Relaxed crystal structures

ZnInAlO4 (Cmcm), relaxed in HSE06:
{"group": "Cmcm", "cell": {"a": 5.775, "b": 8.794, "c": 6.347}, "sites": [["Zn", "4c", 0, 0.3361, 0.25], ["In", "4a", 0, 0, 0], ["Al", "4c", 0, 0.6499, 0.25], ["O", "8f", 0, 0.2402, 0.5216], ["O", "8g", 0.2358, 0.5151, 0.25]]}

In2O3 (Pbcn), relaxed in HSE06:
{"group": "Pbcn", "cell": {"a": 7.967, "b": 5.501, "c": 5.597}, "sites": [["In", "8d", 0.1145, 0.2475, 0.0287], ["O", "4c", 0, 0.9575, 0.25], ["O", "8d", 0.1511, 0.3905, 0.3957]]}

Zn3Al24O40 (Cm), relaxed in HSE06:
{"group": "Cm", "cell": {"a": 9.732, "b": 5.662, "c": 23.06, "beta": 98.01}, "sites": [["Zn", "2a", 0.0002, 0, -0.0006], ["Zn", "2a", 0.1995, 0, 0.6061], ["Zn", "2a", 0.4001, 0, 0.1977], ["Al", "2a", 0.0491, 0, 0.1429], ["Al", "2a", 0.118, 0, 0.8684], ["Al", "2a", 0.1358, 0, 0.379], ["Al", "2a", 0.2486, 0, 0.7448], ["Al", "2a", 0.3257, 0, 0.9744], ["Al", "2a", 0.4546, 0, 0.349], ["Al", "2a", 0.5214, 0, 0.5759], ["Al", "2a", 0.5276, 0, 0.0756], ["Al", "2a", 0.6006, 0, 0.8019], ["Al", "2a", 0.6498, 0, 0.9464], ["Al", "2a", 0.728, 0, 0.6788], ["Al", "2a", 0.7935, 0, 0.4021], ["Al", "2a", 0.8563, 0, 0.551], ["Al", "2a", 0.9243, 0, 0.2734], ["Al", "4b", 0.0682, 0.26, 0.4725], ["Al", "4b", 0.1763, 0.2528, 0.2729], ["Al", "4b", 0.2758, 0.2517, 0.0755], ["Al", "4b", 0.3756, 0.2579, 0.8686], ["Al", "4b", 0.4756, 0.2525, 0.6788], ["O", "2a", 0.0714, 0, 0.7174], ["O", "2a", 0.0786, 0, 0.2281], ["O", "2a", 0.1551, 0, 0.5172], ["O", "2a", 0.1959, 0, 0.0255], ["O", "2a", 0.2659, 0, 0.3241], ["O", "2a", 0.276, 0, 0.8264], ["O", "2a", 0.373, 0, 0.1163], ["O", "2a", 0.3957, 0, 0.6285], ["O", "2a", 0.4625, 0, 0.9218], ["O", "2a", 0.4827, 0, 0.4255], ["O", "2a", 0.5737, 0, 0.7237], ["O", "2a", 0.5896, 0, 0.2341], ["O", "2a", 0.6681, 0, 0.5223], ["O", "2a", 0.6766, 0, 0.0258], ["O", "2a", 0.7753, 0, 0.3232], ["O", "2a", 0.7762, 0, 0.8301], ["O", "2a", 0.8714, 0, 0.1158], ["O", "2a", 0.8761, 0, 0.6296], ["O", "2a", 0.9713, 0, 0.9131], ["O", "2a", 0.9801, 0, 0.4247], ["O", "4b", 0.0275, 0.2508, 0.8299], ["O", "4b", 0.0321, 0.2292, 0.3229], ["O", "4b", 0.1162, 0.2847, 0.6292], ["O", "4b", 0.1239, 0.2528, 0.116], ["O", "4b", 0.207, 0.2477, 0.4231], ["O", "4b", 0.2307, 0.2313, 0.9219], ["O", "4b", 0.3232, 0.2518, 0.7178], ["O", "4b", 0.3247, 0.2657, 0.2342], ["O", "4b", 0.4164, 0.2195, 0.0253], ["O", "4b", 0.4453, 0.2512, 0.5273]]}

ZnAl10O16 (R3m), relaxed in HSE06:
{"group": "R3m", "cell": {"a": 5.652, "c": 27.112}, "sites": [["Zn", "3a", 0, 0, 0.0002], ["Al", "3a", 0, 0, 0.1184], ["Al", "3a", 0, 0, 0.3119], ["Al", "3a", 0, 0, 0.5003], ["Al", "3a", 0, 0, 0.6212], ["Al", "9b", 0.1616, 0.8384, 0.8896], ["Al", "9b", 0.1684, 0.8316, 0.3967], ["O", "3a", 0, 0, 0.1873], ["O", "3a", 0, 0, 0.4346], ["O", "3a", 0, 0, 0.6877], ["O", "3a", 0, 0, 0.9273], ["O", "9b", 0.1541, 0.8459, 0.2677], ["O", "9b", 0.1651, 0.8349, 0.7628], ["O", "9b", 0.1659, 0.8341, 0.5239], ["O", "9b", 0.1877, 0.8123, 0.0218]]}

Al2O3 (Pbcn), relaxed in HSE06:
{"group": "Pbcn", "cell": {"a": 7.005, "b": 4.791, "c": 4.93}, "sites": [["Al", "8d", 0.1093, 0.2479, 0.0311], ["O", "4c", 0, 0.9504, 0.25], ["O", "8d", 0.154, 0.3929, 0.398]]}
